Relaxed structures from a DFT study of Ni substituting for Si at the coincidence interface of Pnma NiSi(010) with two sheets of graphene

They can include metastable forms and reference structures, such as a clean host or a free molecule. Learned potentials proposed many of the starting structures, and made any amorphous part.

A periodic cell (C84Ni66Si64), relaxed in r2SCAN+rVV10 with the first 58 atoms held:
214
Lattice="5.0979 5.5565 0 -10.1958 11.1131 0 0.3987 -1.5391 21.9629" pbc="T T T"
C 0.135 -0.316 16.065
C -0.919 0.656 16.063
C 1.834 1.535 16.065
C -0.594 2.065 16.065
C 0.781 2.507 16.068
C -3.021 2.595 16.069
C -1.647 3.036 16.068
C 3.533 3.387 16.069
C 1.106 3.917 16.067
C -1.322 4.446 16.077
C 2.48 4.359 16.07
C 0.053 4.889 16.073
C -3.749 4.976 16.093
C -2.375 5.417 16.093
C 2.805 5.77 16.07
C -4.802 5.947 16.101
C 0.378 6.3 16.075
C 1.752 6.742 16.068
C -2.049 6.828 16.102
C -0.675 7.27 16.094
C -4.477 7.357 16.11
C -3.103 7.799 16.105
C -6.905 7.886 16.104
C -5.531 8.328 16.111
C -0.35 8.68 16.095
C -7.959 8.858 16.09
C 1.024 9.122 16.084
C -2.778 9.209 16.11
C -5.206 9.739 16.106
C -1.403 9.651 16.106
C -3.831 10.181 16.111
C -7.634 10.268 16.077
C -6.26 10.71 16.086
C -1.078 11.061 16.106
C -8.687 11.239 16.065
C -3.506 11.59 16.111
C -2.132 12.033 16.112
C -5.935 12.12 16.08
C -4.56 12.562 16.097
C -6.988 13.09 16.068
C -4.235 13.972 16.084
C -5.289 14.943 16.072
Si -0.189 -0.457 19.531
Si -2.741 3.088 19.543
Si 2.358 3.109 19.535
Si -5.304 5.098 19.546
Si -0.199 5.089 19.543
Si -2.754 8.647 19.548
Si -7.851 8.66 19.534
Si -5.306 10.656 19.54
Ni 0.627 1.664 19.604
Ni -1.927 6.532 19.612
Ni 3.173 6.527 19.611
Ni -4.482 7.213 19.619
Ni 0.625 7.204 19.621
Ni -7.029 12.102 19.615
Ni -1.935 12.096 19.614
Ni -4.481 12.772 19.607
Si -5.718 6.557 0.832
Si -3.162 10.241 0.826
Si -8.29 10.274 0.848
Si -5.731 12.14 0.827
Si -0.616 1.009 0.868
Ni -2.302 2.506 0.89
Ni 0.243 3.205 0.886
Si -3.162 4.689 0.853
Si 1.917 4.716 0.857
Si -0.614 6.542 0.861
Ni -7.401 8.07 0.864
Ni -2.297 8.052 0.869
Ni -4.847 8.747 0.854
Ni 0.253 8.741 0.878
Ni -7.414 13.64 0.875
Ni -4.863 14.325 0.886
Ni -4.765 5.274 2.509
Ni -2.216 5.954 2.534
Ni 2.873 5.979 2.537
Si -3.904 7.452 2.497
Si 1.192 7.476 2.545
Si -1.351 9.324 2.519
Si -6.442 9.366 2.478
Ni -4.759 10.85 2.476
Ni -2.212 11.517 2.493
Ni -7.316 11.556 2.491
Si -3.899 13.021 2.492
Si -6.482 14.91 2.541
Si 1.188 1.955 2.558
Si -1.341 3.77 2.558
Ni 0.331 5.291 2.559
Ni -9.879 10.87 2.558
Ni -7.384 8.077 4.11
Ni -4.86 8.737 4.139
Si -3.197 10.237 4.133
Si -8.216 10.258 4.126
Si -5.711 12.148 4.138
Ni -4.845 14.303 4.115
Si -0.648 1.036 4.218
Ni -2.316 2.52 4.222
Si -3.177 4.685 4.201
Si 1.928 4.719 4.239
Si -5.718 6.549 4.154
Si -0.642 6.546 4.217
Ni -2.333 8.05 4.161
Ni 0.232 8.735 4.196
Ni -7.423 13.65 4.219
Ni 0.24 3.198 4.255
Ni -9.792 10.803 5.641
Ni -2.261 11.521 5.744
Ni -4.8 5.269 5.826
Si -1.415 9.325 5.83
Si -6.419 9.39 5.786
Ni -4.759 10.887 5.823
Ni -7.261 11.597 5.783
Si -3.878 13.085 5.796
Si 3.731 3.837 5.873
Ni 0.305 5.271 5.868
Ni -2.265 5.953 5.855
Ni 2.872 5.979 5.9
Si -3.964 7.478 5.867
Si 1.213 7.479 5.888
Si 1.128 1.867 5.991
Si -1.341 3.715 5.971
Ni -4.832 14.431 7.341
Si -5.912 6.51 7.392
Ni -7.428 8.193 7.376
Ni 0.173 8.774 7.435
Si -8.265 10.4 7.386
Si -0.658 6.6 7.454
Ni -2.404 8.055 7.483
Si -3.2 10.227 7.452
Si -5.603 12.224 7.489
Ni -2.343 2.539 7.62
Ni 2.83 2.564 7.601
Si -3.233 4.719 7.58
Si 1.908 4.701 7.598
Ni -4.924 8.734 7.585
Ni 0.264 3.082 7.696
Ni -0.395 0.44 7.776
Si 1.153 1.439 8.97
Ni -5.023 5.22 8.977
Ni 0.284 5.329 9.007
Si -1.397 3.898 9.119
Si 3.9 4.258 9.088
Ni -2.164 6.077 9.076
Ni 2.712 6.144 9.062
Si -3.986 7.286 9.127
Ni -4.587 10.99 9.106
Ni -7.098 11.592 9.059
Si 0.937 7.48 9.253
Si -6.585 9.509 9.274
Si -1.18 8.644 9.398
Ni -9.088 10.051 9.414
Si -3.379 13.246 9.448
Ni -6.21 7.342 9.473
Ni -5.53 13.36 9.507
Si -2.218 10.902 9.557
C 0.11 -0.316 12.678
C 0.435 1.094 12.668
C 1.81 1.536 12.677
C -1.993 1.623 12.67
C -0.618 2.065 12.664
C 2.134 2.946 12.666
C 3.508 3.389 12.676
C -0.294 3.475 12.671
C 1.081 3.917 12.665
C -2.721 4.004 12.707
C -1.347 4.447 12.695
C 3.833 4.799 12.672
C -3.773 4.976 12.735
C 1.405 5.327 12.672
C 2.78 5.77 12.665
C -1.022 5.856 12.711
C 0.352 6.298 12.7
C -3.449 6.385 12.749
C -2.074 6.827 12.739
C 0.677 7.708 12.717
C 2.052 8.151 12.697
C -0.375 8.68 12.749
C -9.032 9.826 12.709
C -7.656 10.269 12.727
C -4.905 11.149 12.749
C -7.333 11.678 12.704
C -5.958 12.119 12.714
C -5.633 13.53 12.699
C -4.258 13.973 12.733
C -5.875 6.915 12.777
C -4.501 7.357 12.769
C -6.928 7.887 12.773
C -1.75 8.237 12.759
C -4.176 8.767 12.77
C -2.803 9.208 12.776
C -6.604 9.297 12.757
C -5.229 9.739 12.759
C -0.05 10.09 12.755
C -2.478 10.619 12.779
C -1.102 11.062 12.779
C -3.531 11.592 12.773
C -3.206 13.001 12.767
Si -3.48 5.933 21.136
Si -6.043 7.806 21.144
Si -0.931 7.79 21.149
Si -3.49 11.514 21.149
Si 1.602 0.406 21.152
Si -0.93 2.226 21.152
Ni -4.367 3.756 21.152
Ni 0.727 3.76 21.155
Ni -1.817 4.411 21.163
Ni 3.283 4.426 21.167
Si 1.618 5.941 21.152
Ni -9.474 9.333 21.16
Ni -4.379 9.327 21.152
Ni -6.932 9.988 21.154
Ni -1.826 9.979 21.152
Si -6.034 13.36 21.152

A periodic cell (C84Ni66Si64, net moment 0.2 μB), relaxed in r2SCAN+rVV10 with the first 58 atoms held:
214
Lattice="5.0979 5.5565 0 -10.1958 11.1131 0 0.3987 -1.5391 21.9629" pbc="T T T"
C 0.135 -0.316 16.065
C -0.919 0.656 16.063
C 1.834 1.535 16.065
C -0.594 2.065 16.065
C 0.781 2.507 16.068
C -3.021 2.595 16.069
C -1.647 3.036 16.068
C 3.533 3.387 16.069
C 1.106 3.917 16.067
C -1.322 4.446 16.077
C 2.48 4.359 16.07
C 0.053 4.889 16.073
C -3.749 4.976 16.093
C -2.375 5.417 16.093
C 2.805 5.77 16.07
C -4.802 5.947 16.101
C 0.378 6.3 16.075
C 1.752 6.742 16.068
C -2.049 6.828 16.102
C -0.675 7.27 16.094
C -4.477 7.357 16.11
C -3.103 7.799 16.105
C -6.905 7.886 16.104
C -5.531 8.328 16.111
C -0.35 8.68 16.095
C -7.959 8.858 16.09
C 1.024 9.122 16.084
C -2.778 9.209 16.11
C -5.206 9.739 16.106
C -1.403 9.651 16.106
C -3.831 10.181 16.111
C -7.634 10.268 16.077
C -6.26 10.71 16.086
C -1.078 11.061 16.106
C -8.687 11.239 16.065
C -3.506 11.59 16.111
C -2.132 12.033 16.112
C -5.935 12.12 16.08
C -4.56 12.562 16.097
C -6.988 13.09 16.068
C -4.235 13.972 16.084
C -5.289 14.943 16.072
Si -0.189 -0.457 19.531
Si -2.741 3.088 19.543
Si 2.358 3.109 19.535
Si -5.304 5.098 19.546
Si -0.199 5.089 19.543
Si -2.754 8.647 19.548
Si -7.851 8.66 19.534
Si -5.306 10.656 19.54
Ni 0.627 1.664 19.604
Ni -1.927 6.532 19.612
Ni 3.173 6.527 19.611
Ni -4.482 7.213 19.619
Ni 0.625 7.204 19.621
Ni -7.029 12.102 19.615
Ni -1.935 12.096 19.614
Ni -4.481 12.772 19.607
Si -3.167 4.695 0.846
Si -5.722 6.561 0.84
Si -3.172 10.252 0.839
Si -5.727 12.131 0.841
Si -0.614 1.013 0.857
Ni -2.299 2.51 0.889
Ni 0.249 3.206 0.888
Si 1.926 4.716 0.861
Si -0.616 6.553 0.854
Ni -7.403 8.073 0.878
Ni -2.301 8.06 0.874
Ni 0.251 8.746 0.879
Ni -4.854 8.753 0.873
Si -8.274 10.273 0.852
Ni -7.405 13.636 0.887
Ni -4.852 14.322 0.876
Si -1.343 3.785 2.542
Ni -4.765 5.284 2.512
Ni 0.335 5.294 2.545
Ni -2.217 5.966 2.519
Ni 2.89 5.978 2.541
Si -3.906 7.46 2.509
Si 1.198 7.476 2.537
Si -1.353 9.335 2.522
Si -6.456 9.362 2.515
Ni -9.86 10.868 2.534
Ni -4.767 10.856 2.506
Ni -7.316 11.544 2.525
Ni -2.218 11.525 2.51
Si -3.904 13.037 2.513
Si -6.448 14.918 2.528
Si 1.192 1.943 2.551
Ni -7.404 8.077 4.149
Si -0.611 1.012 4.219
Ni -2.301 2.516 4.19
Ni 0.245 3.203 4.228
Si -3.174 4.702 4.192
Si 1.939 4.71 4.213
Si -5.719 6.541 4.184
Si -0.64 6.561 4.198
Ni -2.324 8.058 4.169
Ni -4.86 8.737 4.156
Ni 0.243 8.75 4.183
Si -3.185 10.236 4.154
Si -8.271 10.281 4.2
Si -5.705 12.139 4.172
Ni -7.388 13.645 4.188
Ni -4.849 14.326 4.167
Ni 0.319 5.301 5.827
Si -1.36 9.329 5.841
Si -6.42 9.369 5.797
Ni -4.764 10.871 5.833
Ni -2.259 11.524 5.765
Ni -7.276 11.56 5.842
Si 1.253 1.938 5.878
Si -1.414 3.801 5.911
Si 3.784 3.789 5.89
Ni -4.757 5.264 5.868
Ni -2.247 5.959 5.857
Ni 2.889 5.986 5.861
Si -3.946 7.458 5.859
Si 1.206 7.495 5.86
Ni -9.853 10.879 5.885
Si -3.906 13.079 5.857
Ni 0.277 3.23 7.388
Si -5.885 6.474 7.416
Ni -7.401 8.148 7.391
Ni -2.366 8.059 7.431
Si -3.18 10.204 7.444
Si -0.651 1.129 7.542
Ni -2.406 2.563 7.534
Si 1.929 4.737 7.54
Si -0.668 6.529 7.493
Ni 0.231 8.754 7.486
Si -8.229 10.289 7.521
Si -5.666 12.141 7.529
Ni -4.802 14.345 7.541
Ni 2.85 2.557 7.577
Ni -4.888 8.698 7.564
Si -3.075 4.739 7.776
Ni 0.417 -0.141 9.017
Ni -5.014 5.199 9.008
Ni 0.269 5.188 8.997
Si 3.745 4.057 9.149
Ni 2.883 6.087 9.068
Si -4.026 7.277 9.149
Ni -4.6 10.911 9.095
Ni -7.291 11.561 9.085
Si 1.222 2.02 9.212
Ni -2.103 6.294 9.214
Si 1.035 7.336 9.207
Si -6.441 9.508 9.205
Si -3.48 12.987 9.282
Ni -0.851 2.655 9.45
Si -1.126 8.529 9.402
Ni -6.297 7.305 9.505
Si -2.199 10.781 9.581
Ni -5.622 13.207 9.603
C -0.594 2.064 12.646
C 0.135 -0.317 12.664
C 0.46 1.092 12.659
C 1.833 1.535 12.665
C -1.97 1.622 12.659
C 2.157 2.946 12.659
C 3.532 3.39 12.663
C -0.27 3.476 12.651
C 1.105 3.918 12.657
C -2.698 4.004 12.691
C -1.323 4.447 12.673
C 3.857 4.798 12.662
C -3.749 4.976 12.723
C 1.429 5.327 12.666
C 2.804 5.769 12.66
C -0.998 5.856 12.693
C 0.377 6.298 12.689
C -3.425 6.385 12.74
C -2.05 6.827 12.728
C 0.701 7.708 12.707
C 2.076 8.151 12.685
C -0.351 8.68 12.74
C -6.579 9.297 12.735
C -5.205 9.738 12.743
C -9.007 9.825 12.686
C -0.026 10.09 12.747
C -7.632 10.267 12.702
C -4.88 11.148 12.731
C -7.309 11.676 12.682
C -5.934 12.118 12.69
C -3.182 13 12.743
C -5.609 13.53 12.67
C -4.233 13.973 12.701
C -5.851 6.915 12.764
C -4.476 7.357 12.76
C -6.904 7.887 12.752
C -1.726 8.237 12.753
C -4.152 8.766 12.76
C -2.778 9.208 12.77
C -2.454 10.619 12.771
C -1.077 11.062 12.771
C -3.507 11.592 12.758
Si -3.483 5.944 21.145
Si -6.041 7.802 21.149
Si -0.935 7.792 21.15
Si -3.489 11.511 21.147
Si 1.61 0.406 21.153
Si -0.928 2.229 21.152
Ni -4.371 3.761 21.153
Ni 0.73 3.763 21.157
Ni -1.819 4.417 21.16
Ni 3.283 4.426 21.166
Si 1.618 5.944 21.153
Ni -9.47 9.332 21.157
Ni -4.38 9.327 21.154
Ni -6.926 9.988 21.158
Ni -1.826 9.98 21.157
Si -6.034 13.358 21.153

A periodic cell (C84Ni66Si64), relaxed in r2SCAN+rVV10 with the first 58 atoms held:
214
Lattice="5.0979 5.5565 0 -10.1958 11.1131 0 0.3987 -1.5391 21.9629" pbc="T T T"
C 0.135 -0.316 16.065
C -0.919 0.656 16.063
C 1.834 1.535 16.065
C -0.594 2.065 16.065
C 0.781 2.507 16.068
C -3.021 2.595 16.069
C -1.647 3.036 16.068
C 3.533 3.387 16.069
C 1.106 3.917 16.067
C -1.322 4.446 16.077
C 2.48 4.359 16.07
C 0.053 4.889 16.073
C -3.749 4.976 16.093
C -2.375 5.417 16.093
C 2.805 5.77 16.07
C -4.802 5.947 16.101
C 0.378 6.3 16.075
C 1.752 6.742 16.068
C -2.049 6.828 16.102
C -0.675 7.27 16.094
C -4.477 7.357 16.11
C -3.103 7.799 16.105
C -6.905 7.886 16.104
C -5.531 8.328 16.111
C -0.35 8.68 16.095
C -7.959 8.858 16.09
C 1.024 9.122 16.084
C -2.778 9.209 16.11
C -5.206 9.739 16.106
C -1.403 9.651 16.106
C -3.831 10.181 16.111
C -7.634 10.268 16.077
C -6.26 10.71 16.086
C -1.078 11.061 16.106
C -8.687 11.239 16.065
C -3.506 11.59 16.111
C -2.132 12.033 16.112
C -5.935 12.12 16.08
C -4.56 12.562 16.097
C -6.988 13.09 16.068
C -4.235 13.972 16.084
C -5.289 14.943 16.072
Si -0.189 -0.457 19.531
Si -2.741 3.088 19.543
Si 2.358 3.109 19.535
Si -5.304 5.098 19.546
Si -0.199 5.089 19.543
Si -2.754 8.647 19.548
Si -7.851 8.66 19.534
Si -5.306 10.656 19.54
Ni 0.627 1.664 19.604
Ni -1.927 6.532 19.612
Ni 3.173 6.527 19.611
Ni -4.482 7.213 19.619
Ni 0.625 7.204 19.621
Ni -7.029 12.102 19.615
Ni -1.935 12.096 19.614
Ni -4.481 12.772 19.607
Si -3.153 4.691 0.84
Si -5.729 6.573 0.832
Si -0.609 6.555 0.847
Si -3.188 10.258 0.841
Si -0.612 1.004 0.864
Ni -2.292 2.506 0.882
Ni 0.252 3.202 0.888
Si 1.933 4.712 0.86
Ni -7.417 8.077 0.868
Ni -2.296 8.062 0.858
Ni 0.26 8.746 0.864
Ni -4.865 8.758 0.883
Si -8.288 10.275 0.854
Si -5.735 12.127 0.859
Ni -7.41 13.634 0.889
Ni -4.863 14.322 0.886
Si -1.332 3.776 2.543
Ni -4.757 5.283 2.487
Ni 0.344 5.291 2.538
Ni -2.2 5.962 2.511
Ni 2.891 5.976 2.548
Si -3.894 7.453 2.488
Si 1.21 7.477 2.525
Si -1.341 9.346 2.488
Si -6.495 9.351 2.532
Ni -4.792 10.861 2.533
Ni -7.34 11.542 2.53
Ni -2.224 11.541 2.488
Si -3.914 13.053 2.535
Si 1.187 1.946 2.561
Ni -9.872 10.869 2.558
Si -6.457 14.905 2.552
Si -5.726 6.58 4.131
Ni -2.294 8.062 4.13
Ni -4.859 8.731 4.101
Si -3.139 10.222 4.099
Si -0.63 1.012 4.239
Ni -2.304 2.521 4.204
Ni 0.25 3.2 4.245
Si -3.17 4.702 4.164
Si 1.936 4.721 4.235
Si -0.605 6.565 4.183
Ni -7.446 8.081 4.201
Ni 0.249 8.753 4.166
Si -8.289 10.284 4.228
Si -5.758 12.157 4.177
Ni -7.419 13.658 4.229
Ni -4.872 14.321 4.207
Ni -4.728 10.788 5.612
Ni -2.23 11.552 5.739
Ni -4.772 5.3 5.787
Ni -2.228 5.997 5.801
Si -3.9 7.499 5.8
Si -6.462 9.414 5.795
Si -1.382 9.364 5.817
Si -1.382 3.81 5.886
Ni 0.325 5.311 5.863
Ni 2.86 5.985 5.91
Si 1.203 7.524 5.882
Ni -9.894 10.862 5.886
Ni -7.307 11.549 5.869
Si 1.233 1.95 5.95
Si 3.803 3.717 5.961
Si -4.048 12.962 5.957
Si -5.792 6.561 7.385
Ni -7.428 8.112 7.367
Ni -4.894 8.772 7.387
Si -3.245 10.363 7.372
Si -0.672 1.078 7.535
Ni 0.188 3.224 7.549
Si 1.925 4.634 7.546
Si -0.672 6.647 7.457
Ni -2.373 8.171 7.475
Ni 0.194 8.837 7.46
Si -8.297 10.26 7.531
Ni 2.872 2.487 7.628
Ni -2.353 2.628 7.597
Si -3.23 4.839 7.55
Ni -4.808 14.229 7.665
Ni -5.328 11.597 7.808
Ni 0.336 -0.18 9.044
Ni -4.835 5.435 9.04
Ni 0.333 5.358 8.973
Ni 2.845 6.009 9.019
Si 1.148 1.91 9.142
Si -1.453 4.064 9.125
Ni -2.208 6.255 9.102
Si -6.389 9.6 9.051
Ni -7.396 11.568 9.056
Si -3.606 12.597 9.087
Si 3.744 3.962 9.184
Si 1.14 7.479 9.178
Si -4.003 7.659 9.282
Ni -6.37 7.328 9.449
Ni -4.126 10.123 9.387
Si -1.023 8.392 9.492
Si -1.922 10.643 9.663
Ni -5.707 13.095 9.7
C 0.207 -0.402 12.635
C 0.531 1.008 12.649
C 1.905 1.451 12.645
C 2.229 2.861 12.645
C 3.602 3.306 12.626
C 3.929 4.714 12.643
C -8.935 9.74 12.638
C -7.239 11.591 12.638
C -5.862 12.032 12.628
C -5.537 13.445 12.601
C -4.159 13.888 12.641
C -1.897 1.538 12.678
C -0.522 1.98 12.667
C -0.198 3.39 12.682
C 1.177 3.833 12.666
C -2.624 3.919 12.727
C -1.25 4.362 12.713
C 1.501 5.243 12.677
C 2.876 5.685 12.663
C -0.925 5.771 12.732
C 0.449 6.214 12.715
C 0.774 7.623 12.738
C -6.83 7.802 12.719
C 2.149 8.066 12.713
C -6.507 9.212 12.697
C -5.132 9.653 12.722
C -7.56 10.182 12.656
C -4.807 11.063 12.692
C -3.434 11.507 12.732
C -3.109 12.915 12.698
C -3.676 4.891 12.756
C -3.352 6.3 12.769
C -1.977 6.742 12.763
C -5.777 6.831 12.765
C -4.404 7.272 12.777
C -1.653 8.152 12.784
C -0.277 8.595 12.774
C -4.079 8.682 12.769
C -2.706 9.123 12.79
C 0.048 10.005 12.777
C -2.381 10.534 12.776
C -1.004 10.977 12.783
Si -0.924 2.23 21.149
Si -3.486 5.946 21.148
Si 1.623 5.938 21.146
Si -0.935 7.801 21.143
Si 1.608 0.403 21.152
Ni -4.37 3.764 21.157
Ni 0.734 3.76 21.157
Ni -1.818 4.419 21.156
Ni 3.288 4.422 21.163
Si -6.043 7.803 21.151
Ni -9.473 9.329 21.158
Ni -4.385 9.33 21.164
Ni -6.928 9.986 21.158
Ni -1.834 9.983 21.155
Si -3.499 11.514 21.15
Si -6.034 13.354 21.155

A periodic cell (C84Ni65Si65), relaxed in r2SCAN+rVV10 with the first 58 atoms held:
214
Lattice="5.0979 5.5565 0 -10.1958 11.1131 0 0.3987 -1.5391 21.9629" pbc="T T T"
C 0.135 -0.316 16.065
C -0.919 0.656 16.063
C 1.834 1.535 16.065
C -0.594 2.065 16.065
C 0.781 2.507 16.068
C -3.021 2.595 16.069
C -1.647 3.036 16.068
C 3.533 3.387 16.069
C 1.106 3.917 16.067
C -1.322 4.446 16.077
C 2.48 4.359 16.07
C 0.053 4.889 16.073
C -3.749 4.976 16.093
C -2.375 5.417 16.093
C 2.805 5.77 16.07
C -4.802 5.947 16.101
C 0.378 6.3 16.075
C 1.752 6.742 16.068
C -2.049 6.828 16.102
C -0.675 7.27 16.094
C -4.477 7.357 16.11
C -3.103 7.799 16.105
C -6.905 7.886 16.104
C -5.531 8.328 16.111
C -0.35 8.68 16.095
C -7.959 8.858 16.09
C 1.024 9.122 16.084
C -2.778 9.209 16.11
C -5.206 9.739 16.106
C -1.403 9.651 16.106
C -3.831 10.181 16.111
C -7.634 10.268 16.077
C -6.26 10.71 16.086
C -1.078 11.061 16.106
C -8.687 11.239 16.065
C -3.506 11.59 16.111
C -2.132 12.033 16.112
C -5.935 12.12 16.08
C -4.56 12.562 16.097
C -6.988 13.09 16.068
C -4.235 13.972 16.084
C -5.289 14.943 16.072
Si -0.189 -0.457 19.531
Si -2.741 3.088 19.543
Si 2.358 3.109 19.535
Si -5.304 5.098 19.546
Si -0.199 5.089 19.543
Si -2.754 8.647 19.548
Si -7.851 8.66 19.534
Si -5.306 10.656 19.54
Ni 0.627 1.664 19.604
Ni -1.927 6.532 19.612
Ni 3.173 6.527 19.611
Ni -4.482 7.213 19.619
Ni 0.625 7.204 19.621
Ni -7.029 12.102 19.615
Ni -1.935 12.096 19.614
Ni -4.481 12.772 19.607
Si -3.165 4.693 0.846
Si -5.727 6.563 0.837
Si -3.176 10.253 0.836
Si -5.73 12.134 0.838
Si -0.613 1.012 0.856
Ni -2.298 2.508 0.881
Ni 0.251 3.206 0.887
Si 1.93 4.717 0.856
Si -0.615 6.552 0.852
Ni -7.408 8.076 0.875
Ni -2.302 8.059 0.869
Ni 0.251 8.746 0.875
Ni -4.858 8.754 0.868
Si -8.276 10.278 0.851
Ni -7.405 13.638 0.885
Ni -4.855 14.325 0.875
Si 1.196 1.944 2.547
Si -1.344 3.78 2.537
Ni -4.769 5.282 2.508
Ni 0.338 5.29 2.541
Ni -2.216 5.962 2.518
Ni 2.892 5.98 2.54
Si -3.91 7.459 2.5
Si 1.202 7.473 2.528
Si -1.357 9.337 2.51
Si -6.462 9.366 2.51
Ni -9.862 10.87 2.538
Ni -4.772 10.861 2.505
Ni -7.317 11.549 2.528
Ni -2.226 11.528 2.505
Si -3.91 13.043 2.513
Si -6.452 14.916 2.531
Ni -7.411 8.085 4.148
Ni -4.867 8.743 4.148
Si -3.189 10.235 4.144
Si -0.614 1.014 4.221
Ni -2.299 2.514 4.199
Ni 0.252 3.204 4.22
Si -3.173 4.69 4.179
Si 1.944 4.721 4.217
Si -5.734 6.556 4.159
Si -0.629 6.558 4.188
Ni -2.325 8.051 4.151
Ni 0.237 8.743 4.169
Si -8.269 10.288 4.202
Si -5.712 12.146 4.175
Ni -7.396 13.654 4.206
Ni -4.852 14.333 4.171
Ni -4.789 5.261 5.811
Ni 0.329 5.286 5.838
Ni -2.245 5.962 5.832
Si -3.945 7.46 5.836
Si -1.391 9.314 5.823
Si -6.426 9.377 5.799
Ni -4.763 10.869 5.827
Ni -2.257 11.514 5.766
Ni -7.29 11.572 5.849
Si 1.22 1.959 5.91
Si -1.372 3.784 5.899
Si 3.789 3.788 5.899
Ni 2.881 5.997 5.895
Si 1.209 7.502 5.858
Ni -9.858 10.88 5.878
Si -3.903 13.075 5.853
Si -5.879 6.473 7.411
Ni -7.394 8.14 7.388
Si -3.185 10.197 7.444
Si 1.912 4.706 7.548
Si -0.626 6.58 7.463
Ni -2.376 8.036 7.456
Ni -4.881 8.682 7.546
Ni 0.209 8.772 7.45
Si -8.223 10.278 7.517
Si -5.66 12.137 7.524
Ni -4.796 14.332 7.537
Si -0.644 1.051 7.566
Ni 2.844 2.544 7.57
Ni -2.341 2.603 7.605
Ni 0.246 3.196 7.571
Si -3.24 4.804 7.607
Ni -5.06 5.182 9.025
Ni 0.353 5.331 9.046
Ni 2.842 6.061 9.049
Ni 0.414 -0.233 9.052
Si -1.397 3.975 9.146
Ni -2.121 6.17 9.131
Ni -4.597 10.906 9.099
Ni -7.246 11.516 9.09
Si 1.228 1.857 9.162
Si 3.702 4.029 9.178
Si -4.037 7.252 9.154
Si 1.073 7.469 9.216
Si -6.41 9.469 9.214
Si -3.475 12.987 9.274
Si -1.136 8.525 9.408
Ni -6.308 7.277 9.516
Si -2.232 10.759 9.602
Ni -5.613 13.201 9.601
C 0.13 -0.358 12.683
C 0.454 1.052 12.685
C 1.829 1.495 12.689
C -1.974 1.582 12.691
C -0.599 2.024 12.688
C 2.152 2.905 12.684
C 3.527 3.348 12.682
C -0.275 3.434 12.697
C 1.1 3.876 12.689
C -2.702 3.963 12.724
C -1.327 4.405 12.717
C 3.852 4.757 12.684
C -3.754 4.934 12.746
C 1.424 5.286 12.693
C 2.799 5.728 12.685
C -1.003 5.814 12.73
C 0.372 6.257 12.717
C 0.696 7.667 12.731
C 2.071 8.11 12.714
C -6.585 9.256 12.741
C -9.013 9.784 12.698
C -7.638 10.227 12.712
C -4.885 11.107 12.739
C -7.315 11.636 12.697
C -5.939 12.077 12.701
C -3.187 12.96 12.749
C -5.614 13.489 12.684
C -4.238 13.932 12.711
C -3.43 6.344 12.759
C -2.055 6.785 12.752
C -5.856 6.873 12.773
C -4.481 7.315 12.771
C -6.909 7.846 12.758
C -1.731 8.196 12.768
C -0.356 8.638 12.758
C -4.157 8.725 12.769
C -2.784 9.166 12.779
C -5.21 9.697 12.751
C -0.031 10.048 12.762
C -2.459 10.578 12.778
C -1.083 11.02 12.78
C -3.512 11.551 12.764
Si -0.927 2.23 21.149
Si -3.485 5.942 21.143
Si 1.618 5.941 21.15
Si -6.043 7.803 21.147
Si -0.935 7.794 21.147
Si -3.49 11.512 21.146
Si 1.609 0.406 21.152
Ni -4.371 3.761 21.155
Ni 0.73 3.762 21.156
Ni -1.82 4.417 21.161
Ni 3.285 4.427 21.161
Ni -9.471 9.332 21.157
Ni -4.381 9.327 21.156
Ni -6.927 9.988 21.154
Ni -1.829 9.981 21.156
Si -6.034 13.359 21.151
